Relaxed structures: amorphous SiO2/HfO2 with an oxide layer of 50% Ag and 50% W

Each slab has the added oxide between SiO2 below and HfO2 above. Learned potentials melted, quenched and relaxed it. DFT then relaxed only its middle, for up to 12 steps.

A slab (Ag4Hf24O110Si24W4), relaxed in r2SCAN:
166
Lattice="10.5 0 0 0 10.5 0 0 0 30" pbc="T T F"
O 3.967 4.629 5.357
O 3.258 1.998 5.592
O 1.226 3.705 5.648
O 4.621 7.228 5.69
Si 2.859 3.557 5.952
O 6.643 5.344 6.02
Si 5.016 5.669 6.104
O 9.648 1.973 6.42
O 9.304 4.615 6.4
O 6.356 9.007 6.354
O 3.869 9.921 6.409
O 8.404 7.239 6.458
Si 10.417 3.417 6.63
Si 4.815 8.59 6.624
O 8.76 9.915 6.581
Si 3.644 0.997 6.839
Si 8.084 5.656 6.785
Si 7.81 8.662 6.986
Si 8.967 0.831 7.369
O 5.014 1.647 7.427
O 2.965 3.715 7.563
O 4.716 5.544 7.682
O 7.546 1.38 7.927
O 2.458 1.23 7.981
O 0.539 3.223 8.149
O 4.599 8.04 8.153
O 2.336 6.853 8.337
O 8.011 5.58 8.413
Si 2.073 2.758 8.515
Si 6.07 1.26 8.574
Si 3.93 6.607 8.579
O 7.625 8.585 8.619
O 9.85 0.458 8.663
O 5.637 10.237 8.943
O 10.43 6.488 9.137
O 0.984 8.976 9.229
Si 1.234 7.394 9.401
Si 9.047 5.791 9.611
Si 6.561 9.134 9.73
O 5.999 2.187 9.874
Si 0.183 10.26 9.868
O 2.537 3.15 10.003
O 4.056 6.092 10.103
O 9.306 4.37 10.34
O 0.908 1.015 10.65
O 5.646 8.154 10.635
O 8.249 6.707 10.667
O 1.782 7.15 10.912
O 7.502 9.793 10.858
O 9.949 9.567 11.133
Si 3.122 6.394 11.404
Si 5.983 2.465 11.463
Si 3.027 3.452 11.509
O 4.611 3.293 11.728
O 7.346 3.265 11.826
Si 8.854 3.849 11.811
O 2.684 4.96 12.025
Si 8.618 9.457 12.001
Si 0.705 1.681 12.154
O 9.979 2.775 12.219
Si 5.465 7.856 12.237
Si 8.063 6.6 12.264
O 5.869 1.147 12.359
O 3.961 7.296 12.44
O 2.11 2.504 12.466
O 6.491 6.64 12.647
O 8.778 5.215 12.767
O 8.691 8.003 12.768
O 5.787 9.16 13.116
O 8.133 10.475 13.155
O 0.463 0.605 13.286
Si 6.505 0.1 13.421
Ag 2.084 3.776 14.625
O 2.583 10.187 14.718
O 6.357 0.546 14.928
O 10.353 9.104 14.968
W 0.985 0.079 15.124
Ag 0.192 7.039 15.412
O 0.897 1.945 15.546
O 3.47 7.577 15.519
Ag 7.87 6.115 15.571
Ag 8.243 8.86 15.719
O 8.678 2.267 15.874
O 5.564 5.525 15.927
O 5.642 3.037 16.114
O 0.795 5.048 16.073
O 6.196 8.037 16.064
Hf 7.034 1.495 16.529
W 4.742 7.13 16.569
Hf 10.217 3.218 16.689
O 8.797 4.712 16.933
O 1.051 10.247 16.987
O 8.04 0.042 17.449
W 5.296 4.208 17.423
O 3.734 5.478 17.414
O 5.247 0.224 17.514
Hf 1.562 5.526 17.924
O 1.63 3.55 18.17
O 4.46 7.875 18.306
O 6.795 2.907 18.379
O 4.167 3.176 18.36
O 6.41 5.373 18.42
O 1.926 7.477 18.421
O 9.586 2.857 18.571
O 9.799 8.355 18.706
Hf 1.147 9.361 18.707
Hf 8.358 4.577 18.861
W 4.883 9.816 18.958
O 10.268 5.608 19.056
O 6.582 8.843 19.073
Hf 8.431 9.816 19.219
O 3.053 9.902 19.177
O 10.429 0.23 19.636
Hf 2.816 3.498 19.926
O 2.365 5.391 19.932
O 5.335 0.593 20.14
Hf 3.148 7.266 20.242
O 8.024 0.912 20.335
O 8.078 6.073 20.257
Hf 9.861 7.145 20.342
Hf 9.861 1.988 20.36
Hf 6.411 2.265 20.355
Hf 6.34 7.144 20.357
O 4.756 6.085 20.495
O 8.194 3.396 20.746
O 1.096 2.992 20.812
O 4.707 3.256 20.833
O 1.188 8.232 20.755
O 4.703 8.585 20.8
O 8.319 8.495 20.863
O 2.946 2.045 22.466
O 6.443 2.047 22.465
O 9.941 2.045 22.462
O 2.945 7.295 22.465
O 6.439 7.296 22.466
O 9.944 7.294 22.462
O 2.947 4.572 22.657
O 6.44 4.573 22.659
O 9.945 4.57 22.657
O 2.946 9.822 22.658
O 6.442 9.823 22.656
O 9.944 9.822 22.657
Hf 1.196 3.456 22.945
Hf 4.693 3.455 22.949
Hf 8.192 3.456 22.946
Hf 1.194 8.707 22.943
Hf 4.694 8.705 22.947
Hf 8.193 8.707 22.946
Hf 2.946 0.791 24.049
Hf 6.444 0.792 24.049
Hf 9.945 0.794 24.046
Hf 2.946 6.042 24.048
Hf 9.945 6.042 24.045
Hf 6.443 6.041 24.05
O 1.19 2.087 24.419
O 4.697 2.086 24.425
O 8.196 2.086 24.421
O 1.191 7.336 24.415
O 4.694 7.335 24.423
O 8.195 7.333 24.416
O 1.197 4.894 24.472
O 4.692 4.891 24.48
O 8.193 4.892 24.472
O 1.196 10.146 24.47
O 4.695 10.143 24.476
O 8.193 10.144 24.472

A slab (Ag4Hf24O110Si24W4), relaxed in r2SCAN:
166
Lattice="10.5 0 0 0 10.5 0 0 0 29" pbc="T T F"
O 4.016 4.548 5.08
O 1.372 5.433 5.2
O 9.2 5.596 5.152
O 5.059 8.904 5.161
O 6.581 5.103 5.286
O 3.246 7.139 5.26
O 7.426 7.683 5.326
O 5.934 2.507 5.444
O 7.062 10.428 5.398
O 8.515 2.015 5.547
O 2.529 9.743 5.538
O 0.161 3.307 5.72
Si 2.9 5.617 5.668
Si 7.759 6.128 5.735
Si 5.436 4.038 5.752
Si 3.629 8.592 5.832
Si 6.535 8.962 5.827
O 0.315 0.647 5.85
Si 0.003 4.905 5.873
Si 7.073 1.446 5.978
Si 9.963 1.967 6.25
Si 1.467 10.311 6.623
O 2.956 5.472 7.293
O 7.894 6.068 7.346
O 0.84 8.974 7.342
O 5.168 4.098 7.367
O 10.377 5.223 7.472
O 3.792 8.636 7.468
O 6.391 8.9 7.466
O 7.075 1.338 7.596
O 2.117 0.875 7.697
O 5.305 6.587 7.827
O 9.82 1.981 7.87
Si 4.356 5.309 8.091
O 4.625 1.343 8.176
Si 5.158 8.145 8.209
Si 9.157 5.873 8.325
Si 10.473 8.729 8.715
Si 6.079 1.611 8.822
O 9.527 7.406 8.762
Si 3.181 1.041 8.908
O 9.616 10.115 9.068
O 6.412 3.129 9.244
Si 9.688 1.286 9.338
O 8.726 4.818 9.459
O 1.183 8.266 9.7
O 5.237 8.63 9.688
O 4.493 5.18 9.757
O 3.006 10.229 9.869
O 3.005 2.256 9.969
Si 7.713 3.677 10.024
O 6.241 0.69 10.149
O 8.604 2.279 10.129
O 0.42 1.304 10.394
Si 2.176 9.073 10.662
O 6.876 4.555 11.148
Si 5.421 5.324 11.142
Si 4.9 8.31 11.211
O 3.301 8.131 11.338
O 5.744 6.94 11.449
Si 3.135 2.262 11.605
Si 5.829 0.621 11.723
O 1.113 9.611 11.762
Si 0.684 0.678 11.886
O 4.638 1.7 11.979
O 2.648 3.699 12.089
O 5.395 9.578 12.07
O 2.077 1.317 12.389
O 4.706 4.952 12.514
O 7.152 0.864 12.64
Ag 0.321 7.247 12.731
O 9.952 0.916 12.876
O 2.29 6.169 12.96
O 9.021 8.873 12.962
Si 3.172 4.856 13.117
Ag 7.439 7.032 13.068
O 9.26 5.609 13.451
W 8.384 10.346 13.687
Ag 0.622 2.244 14.591
O 3.264 4.35 14.646
Ag 2.374 7.598 14.616
O 7.107 9.529 14.713
O 1.976 9.77 14.707
W 9.39 5.154 15.156
O 7.126 6.338 15.242
O 9.087 0.396 15.259
O 0.532 4.444 15.292
O 8.236 3.775 15.526
O 3.399 1.498 15.932
O 4.466 6.469 16.011
O 9.593 6.629 16.14
O 6.636 1.428 16.263
W 2.379 10.458 16.258
Hf 2.581 5.063 16.379
O 0.898 1.135 16.626
W 6.098 6.527 16.661
O 1.579 6.691 16.669
Hf 7.615 10.133 16.657
O 3.998 9.725 16.775
O 6.528 8.3 17.096
Hf 7.503 2.94 17.311
O 6.524 4.832 17.314
Hf 4.78 1.17 17.41
O 1.7 3.64 17.646
O 9.185 9.185 17.643
O 1.562 9.257 17.614
O 9.365 3.782 17.825
Hf 0.08 7.498 17.87
O 8.672 1.255 18.109
Hf 0.227 2.268 18.134
O 3.634 5.204 18.139
O 5.628 2.792 18.237
O 6.178 10.417 18.241
O 3.136 0.955 18.619
O 8.874 6.64 18.629
O 5.742 6.647 18.776
Hf 5.77 8.655 19.135
O 0.761 6.037 19.191
Hf 5.503 4.606 19.263
Hf 2.177 4.601 19.414
Hf 2.16 9.983 19.442
Hf 9.248 10.096 19.439
O 0.448 0.785 19.475
Hf 9.305 4.992 19.461
O 7.455 3.983 19.765
O 0.302 8.758 19.83
O 0.426 3.503 19.915
O 3.865 8.848 19.873
O 3.891 3.659 20.041
O 7.548 8.909 19.975
O 2.17 4.818 21.564
O 5.672 4.819 21.564
O 9.17 4.818 21.563
O 2.169 10.07 21.576
O 5.672 10.069 21.573
O 9.168 10.07 21.578
O 2.17 2.289 21.763
O 5.668 2.29 21.764
O 9.169 2.291 21.765
O 2.17 7.544 21.768
O 5.669 7.543 21.767
O 9.17 7.543 21.768
Hf 0.42 3.404 22.045
Hf 3.919 3.403 22.047
Hf 7.418 3.405 22.046
Hf 0.42 8.658 22.06
Hf 3.92 8.656 22.058
Hf 7.42 8.657 22.059
Hf 2.169 0.821 23.158
Hf 5.669 0.819 23.157
Hf 9.168 0.822 23.159
Hf 2.169 6.066 23.15
Hf 5.669 6.066 23.15
Hf 9.169 6.064 23.15
O 0.419 4.77 23.52
O 3.921 4.769 23.52
O 7.422 4.771 23.52
O 0.42 10.024 23.535
O 3.924 10.022 23.532
O 7.417 10.024 23.535
O 0.42 1.966 23.575
O 3.918 1.964 23.578
O 7.417 1.966 23.576
O 0.42 7.21 23.579
O 3.918 7.21 23.58
O 7.417 7.211 23.579

A slab (Ag4Hf24O110Si24W4), relaxed in r2SCAN:
166
Lattice="10.5 0 0 0 10.5 0 0 0 30" pbc="T T F"
O 6.726 3.791 5.347
O 4.233 2.712 5.417
O 1.91 1.123 5.806
O 9.252 4.657 5.843
Si 5.255 3.833 6.032
O 4.84 5.424 6.011
O 0.233 6.815 6.16
O 0.331 9.541 6.182
Si 3.357 1.663 6.333
Si 7.985 3.82 6.375
O 4.16 0.255 6.561
O 8.543 8.26 6.635
O 8.288 2.269 6.693
Si 10.364 5.351 6.798
Si 10.164 8.204 6.795
Si 1.011 0.326 6.908
O 1.026 4.237 6.941
O 6.202 9.382 7.035
O 4.175 7.852 7.167
Si 4.406 6.244 7.376
Si 4.647 9.438 7.414
O 10.489 1.35 7.613
O 2.946 2.609 7.614
O 5.408 3.419 7.629
Si 7.622 9.087 7.688
O 7.623 4.59 7.765
O 3.037 5.492 7.767
Si 8.918 1.454 7.931
Si 2.288 4.052 7.942
O 8.337 10.475 8.025
O 1.908 10.267 8.132
O 9.9 5.67 8.331
O 10.433 8.205 8.409
Si 6.268 4.406 8.618
O 5.475 5.844 8.585
O 4.267 9.809 8.955
O 7.386 8.302 9.074
O 8.599 2.178 9.329
Si 10.288 6.881 9.336
Si 2.662 9.636 9.417
O 1.998 3.948 9.54
O 2.83 8.09 9.891
O 6.58 3.811 10.061
O 1.04 6.322 10.071
O 9.089 6.987 10.428
Si 8.354 8.442 10.544
Si 7.766 2.797 10.561
O 1.82 10.326 10.617
Si 1.712 5.008 10.723
O 9.697 9.429 10.722
Ag 5.378 9.23 11.042
O 7.012 1.616 11.357
O 2.949 5.832 11.356
Si 2.755 7.468 11.433
O 8.733 3.688 11.469
Si 0.643 9.601 11.528
O 0.785 4.311 11.816
O 7.44 8.568 11.851
O 1.314 8.139 11.96
Ag 7.407 5.937 12.25
O 3.996 7.986 12.327
Si 9.918 3.898 12.581
Si 6.474 1.248 12.836
O 0.474 10.461 12.839
O 5.061 0.324 12.874
O 5.354 5.601 13.022
O 10.163 2.56 13.386
O 9.367 5.127 13.467
O 7.602 0.437 13.621
O 5.641 2.475 13.58
Si 4.449 1.387 14.025
O 2.868 1.604 14.018
O 2.798 6.515 14.002
W 4.522 6.783 13.999
O 8.816 7.494 14.125
Hf 7.525 9.023 14.181
Hf 0.871 1.301 14.291
O 5.711 8.297 14.368
Ag 1.18 8.381 14.437
W 9.202 6.002 15.231
O 4.951 0.914 15.525
O 0.206 10.409 15.496
O 4.83 6.14 15.721
O 0.288 6.307 15.764
O 8.849 4.234 15.865
O 0.494 2.606 15.967
Ag 4.176 9.306 16.069
O 8.007 9.303 16.118
O 5.453 3.461 16.362
O 2.407 7.991 16.357
O 8.129 6.663 16.538
Si 9.539 3.017 16.647
O 8.645 1.707 16.759
O 2.645 4.319 16.943
Hf 9.629 0.006 17.198
W 4.929 1.954 17.198
O 3.176 1.452 17.294
Hf 4.377 5.048 17.313
O 0.007 8.619 17.628
Hf 1.687 2.79 17.771
Hf 7.498 8.168 17.787
W 1.602 7.832 17.928
O 5.521 8.636 17.941
O 6.031 0.962 18.174
O 10.113 3.44 18.151
O 0.615 0.765 18.347
O 3.529 6.758 18.438
O 5.928 6.207 18.465
O 4.558 3.206 18.62
O 0.819 6.346 18.675
O 8.165 9.868 18.701
Si 4.898 7.49 18.928
O 2.361 9.032 19.012
O 8.239 7.247 19.439
O 2.026 3.342 19.586
Hf 6.985 0.548 19.993
O 8.106 2.018 19.964
Hf 9.731 3.164 20.189
O 8.391 4.814 20.235
Hf 10.017 6.571 20.197
Hf 1.31 10.399 20.224
O 2.868 1.011 20.413
Hf 6.769 5.89 20.362
O 5.402 7.788 20.43
Hf 3.718 2.785 20.509
O 0.198 8.383 20.721
O 0.084 1.386 20.817
O 5.38 1.448 20.757
O 5.265 4.69 20.786
O 0.233 4.813 20.845
O 1.567 3.061 22.404
O 6.817 3.063 22.404
O 1.565 6.551 22.406
O 6.816 6.553 22.406
O 1.563 10.052 22.402
O 6.813 10.057 22.4
O 4.289 3.054 22.604
O 9.538 3.055 22.598
O 4.287 6.551 22.605
O 9.537 6.554 22.602
O 4.285 10.049 22.598
O 9.536 10.055 22.592
Hf 0.15 1.305 22.884
Hf 5.398 1.301 22.886
Hf 0.153 4.804 22.888
Hf 5.404 4.803 22.892
Hf 0.15 8.304 22.885
Hf 5.399 8.301 22.888
Hf 2.815 3.051 23.991
Hf 8.065 3.053 23.988
Hf 2.813 6.549 23.993
Hf 8.065 6.554 23.991
Hf 2.812 10.047 23.989
Hf 8.064 10.053 23.984
O 1.516 1.305 24.358
O 3.957 1.296 24.411
O 6.768 1.307 24.357
O 9.209 1.301 24.409
O 1.52 4.804 24.366
O 3.963 4.799 24.418
O 6.771 4.807 24.367
O 9.212 4.802 24.412
O 1.516 8.301 24.361
O 3.958 8.301 24.416
O 6.769 8.308 24.359
O 9.209 8.307 24.41

A slab (Ag4Hf24O110Si24W4), relaxed in r2SCAN:
166
Lattice="10.5 0 0 0 10.5 0 0 0 30" pbc="T T F"
O 2.177 1.953 5.119
O 4.917 3.121 5.381
O 10.025 1.533 5.537
O 7.594 2.522 5.633
O 1.139 9.95 5.639
O 7.888 10.375 5.766
Si 1.027 1.058 5.897
Si 3.613 2.255 5.892
O 4.228 0.771 6.066
Si 8.544 1.323 6.182
Si 6.32 3.353 6.218
O 6.665 4.953 6.226
O 7.317 7.693 6.163
O 0.892 7.412 6.378
O 9.104 5.886 6.499
O 3.289 8.769 6.517
O 0.946 4.78 6.72
Si 1.653 8.799 6.686
Si 7.544 6.204 6.806
Si 7.343 9.203 6.766
Si 0.102 6.146 7.028
Si 4.272 9.977 7.036
O 3.107 3.1 7.192
O 5.803 9.532 7.158
O 1.308 1.248 7.503
O 6.145 2.661 7.697
Si 2.081 4.221 7.728
O 8.712 1.345 7.827
O 8.376 9.32 8.046
O 3.034 5.487 8.083
O 1.35 9.315 8.228
O 3.615 0.023 8.421
O 7.179 6.339 8.385
Si 2.012 0.276 8.614
O 10.498 6.438 8.607
Si 8.544 0.18 8.95
O 1.506 3.684 9.148
Si 6.295 2.147 9.258
O 7.032 0.686 9.448
Si 3.603 6.072 9.437
O 5.1 5.567 9.505
O 3.534 7.703 9.517
Si 6.401 6.477 9.79
O 4.801 1.987 9.956
O 7.213 3.248 10.026
O 6.02 8.057 10.038
O 2.206 0.93 10.059
O 9.497 0.011 10.239
Si 10.392 6.6 10.207
Si 1.566 4.313 10.638
Si 4.561 8.447 10.582
Si 3.762 0.975 10.687
O 2.79 5.418 10.694
O 8.924 6.901 10.742
O 4.416 10.006 10.811
O 0.25 5.175 10.86
O 0.955 7.673 10.864
O 6.725 5.98 11.288
Si 7.657 3.197 11.621
Si 9.544 0.598 11.806
O 8.682 1.943 11.8
O 1.703 3.289 11.823
Si 8.193 6.069 11.997
O 4.04 7.743 11.983
O 0.587 0.909 12.136
O 8.548 4.481 12.063
O 3.335 1.379 12.201
W 2.179 7.62 12.294
O 6.321 3.007 12.461
Si 1.815 1.863 12.585
O 8.95 10.075 12.937
Ag 4.652 4.28 12.987
O 1.808 8.979 13.238
O 1.901 6.258 13.316
O 8.4 6.873 13.322
Ag 6.314 1.252 13.659
O 1.742 2.08 14.154
Si 8.732 10.119 14.572
Ag 0.293 6.104 14.854
O 3.629 4.308 14.959
O 7.165 10.249 15.028
O 9.645 0.86 15.153
Ag 8.174 6.624 15.349
O 5.14 1.995 15.544
O 9.307 8.9 15.523
O 10.319 3.914 15.656
Hf 0.663 2.014 15.793
O 7.573 3.208 15.97
W 4.035 3.179 16.236
O 4.516 9.486 16.316
O 1.222 0.071 16.622
O 2.507 2.291 16.812
O 1.218 6.766 16.834
W 8.875 3.84 16.874
Hf 6.204 10.35 16.941
O 8.556 5.67 17.214
Hf 9.91 9.876 17.21
Hf 3.09 10.266 17.377
O 9.906 2.331 17.508
O 8.198 0.361 17.646
O 4.681 4.174 17.595
O 4.832 1.05 17.847
O 10.254 8.369 18.498
O 2.568 8.582 18.493
O 6.388 9.101 18.49
W 1.331 6.824 18.57
O 8.229 3.677 18.714
O 2.78 5.815 18.921
O 6.433 6.116 19.035
O 10.379 0.39 19.099
O 10.472 5.741 19.097
O 2.924 0.503 19.276
Hf 8.619 1.599 19.347
Hf 8.329 5.783 19.305
Hf 4.769 5.256 19.393
O 6.68 1.037 19.814
Hf 4.753 1.686 19.82
O 5.817 3.527 19.918
Hf 1.342 1.559 20.059
O 2.986 2.974 20.073
O 10.152 2.739 20.196
Hf 6.626 9.466 20.397
Hf 3.087 9.032 20.47
Hf 10.157 9.109 20.453
O 4.46 7.374 20.589
O 8.418 7.465 20.556
O 1.287 7.579 20.571
O 8.508 10.221 20.656
O 4.751 10.203 20.76
O 1.321 10.195 21.031
O 8.254 4.941 21.278
O 4.664 4.945 21.496
O 1.208 4.865 21.598
O 4.781 2.368 21.843
O 8.14 2.474 21.792
O 1.311 2.391 21.888
Hf 6.476 3.795 21.93
Hf 9.975 3.818 21.968
Hf 2.927 3.878 22.019
O 2.964 8.315 22.39
O 6.466 8.314 22.384
O 9.978 8.311 22.389
Hf 1.236 6.777 22.588
Hf 4.736 6.781 22.587
Hf 8.241 6.779 22.586
O 2.969 0.385 23.066
O 6.474 0.387 23.055
O 9.969 0.381 23.069
O 2.985 5.792 23.085
O 6.486 5.795 23.084
O 9.985 5.788 23.094
Hf 1.215 1.484 23.614
Hf 4.716 1.486 23.604
Hf 8.217 1.486 23.615
O 2.975 2.822 23.769
O 6.473 2.822 23.771
O 9.976 2.818 23.787
Hf 2.972 9.217 24.195
Hf 6.473 9.223 24.19
Hf 9.975 9.214 24.197
O 1.226 7.963 24.333
O 4.725 7.967 24.327
O 8.226 7.969 24.324
O 1.221 10.404 24.915
O 4.728 10.409 24.907
O 8.215 10.407 24.915

A slab (Ag4Hf24O110Si24W4), relaxed in r2SCAN:
166
Lattice="10.5 0 0 0 10.5 0 0 0 30" pbc="T T F"
O 7.251 0.693 5.445
O 4.544 0.043 5.529
O 0.292 7.362 5.476
O 1.915 9.595 5.6
O 9.718 9.804 5.561
O 3.735 7.748 5.67
O 5.562 2.706 5.919
O 0.119 4.393 5.893
Si 0.486 8.895 6.045
Si 5.759 1.071 6.082
Si 3.477 9.357 6.051
Si 8.717 0.44 6.177
O 9.642 1.796 6.175
O 4.323 5.068 6.175
Si 0.344 5.976 6.372
Si 3.5 6.407 6.632
Si 5.507 4.121 6.791
O 1.92 6.02 6.85
Si 10.071 3.192 6.888
O 6.832 5.11 6.922
O 9.479 6.137 7.302
O 8.28 10.356 7.648
O 5.866 0.78 7.678
O 8.721 3.647 7.652
O 0.529 8.757 7.679
O 3.595 9.379 7.679
Si 8.234 5.179 7.789
O 0.654 3.058 8.104
O 4.152 6.838 8.059
O 6.113 8.684 8.065
O 5.189 3.599 8.299
Si 6.819 10.139 8.331
Si 4.563 8.34 8.483
O 0.574 0.648 8.675
Si 0.458 9.596 9.051
O 8.196 5.82 9.206
Si 0.484 2.118 9.407
O 9.563 9.146 9.835
Si 5.15 4.175 9.864
O 6.811 10.187 9.946
O 9.532 2.446 10.084
O 3.629 4.69 10.082
O 4.306 8.382 10.056
O 1.608 9.13 10.07
O 6.078 5.45 10.365
O 1.574 2.365 10.585
Si 7.641 5.792 10.675
O 5.599 3.012 10.912
O 1.808 6.595 10.895
Si 2.957 5.504 11.312
O 8.135 7.219 11.27
Si 1.535 8.141 11.349
Si 9.116 8.538 11.284
Si 9.065 3.134 11.489
O 8.372 4.596 11.451
Si 6.619 9.911 11.54
Si 4.3 8.005 11.623
O 4.139 6.426 11.988
O 0.053 8.251 12.025
O 5.83 0.708 12.064
O 7.913 2.179 12.09
Si 1.465 2.964 12.128
O 5.678 8.684 12.108
O 8.156 9.628 12.051
Si 6.281 2.261 12.186
O 2.277 4.384 12.246
O 2.865 8.608 12.214
O 10.384 3.275 12.389
O 1.99 1.964 13.239
O 5.921 2.83 13.642
Ag 3.609 10.343 13.703
Ag 8.536 0.647 14.343
O 6.251 0.445 14.748
O 1.03 8.03 14.843
O 3.98 1.793 14.963
Si 5.586 1.91 15.001
O 7.237 8.304 14.952
O 10.401 1.914 15.197
Hf 2.046 2.084 15.283
Ag 1.2 5.998 15.282
Ag 8.098 6.435 15.293
O 4.472 9.075 15.382
O 1.12 3.948 15.538
O 8.783 4.489 15.531
O 9.799 9.997 15.837
O 1.874 0.138 15.877
W 6.104 9.176 16.005
W 0.966 9.095 16.246
W 9.888 3.324 16.26
O 6.028 2.607 16.384
O 6.969 10.489 17.076
O 8.753 2.075 17.151
O 2.775 2.831 17.195
O 2.181 8.29 17.331
O 5.988 8.008 17.415
Hf 8.944 10.358 17.646
O 10.181 8.611 17.682
O 10.495 3.696 17.951
O 3.306 5.621 18.141
Hf 6.338 2.049 18.276
W 3.264 3.882 18.534
O 0.019 0.716 18.791
O 4.974 0.77 18.848
O 4.921 3.474 18.98
O 0.755 6.338 19.08
O 8.146 6.502 19.117
O 8.063 9.014 19.058
O 7.928 1.049 19.172
Hf 2.634 7.436 19.216
Hf 9.418 2.513 19.332
O 7.582 3.543 19.36
Hf 6.367 7.75 19.46
Hf 9.806 7.771 19.542
O 4.306 8.47 19.619
O 2.151 3.678 19.929
O 1.34 8.784 19.869
Hf 0.811 0.019 20.642
O 9.787 3.97 20.642
Hf 7.981 5.153 20.593
Hf 4.607 10.416 20.592
Hf 0.927 5.197 20.721
Hf 7.898 10.335 20.785
O 6.335 6.322 20.927
O 6.308 9.108 20.905
O 2.707 0.711 20.971
O 2.526 6.449 21.031
O 9.655 9.226 20.968
O 9.663 1.318 21.123
O 6.192 1.117 21.185
O 9.701 6.428 21.168
O 0.939 5.23 22.793
O 4.438 5.228 22.791
O 7.935 5.23 22.794
O 0.94 10.481 22.79
O 4.437 10.477 22.792
O 7.935 10.48 22.789
O 0.939 2.507 22.986
O 4.437 2.504 22.986
O 7.937 2.506 22.985
O 0.937 7.755 22.984
O 4.437 7.752 22.986
O 7.936 7.755 22.985
Hf 2.687 1.39 23.277
Hf 6.187 1.389 23.276
Hf 9.687 1.392 23.273
Hf 2.686 6.639 23.274
Hf 6.186 6.639 23.277
Hf 9.686 6.641 23.277
Hf 0.939 3.975 24.377
Hf 4.438 3.974 24.375
Hf 7.937 3.975 24.377
Hf 0.938 9.225 24.373
Hf 4.438 9.223 24.375
Hf 7.937 9.226 24.373
O 2.686 0.016 24.749
O 6.188 0.016 24.748
O 9.686 0.018 24.743
O 2.688 5.266 24.748
O 6.185 5.266 24.749
O 9.687 5.269 24.75
O 2.687 2.825 24.804
O 6.188 2.825 24.802
O 9.687 2.827 24.801
O 2.686 8.075 24.799
O 6.187 8.075 24.802
O 9.687 8.078 24.801
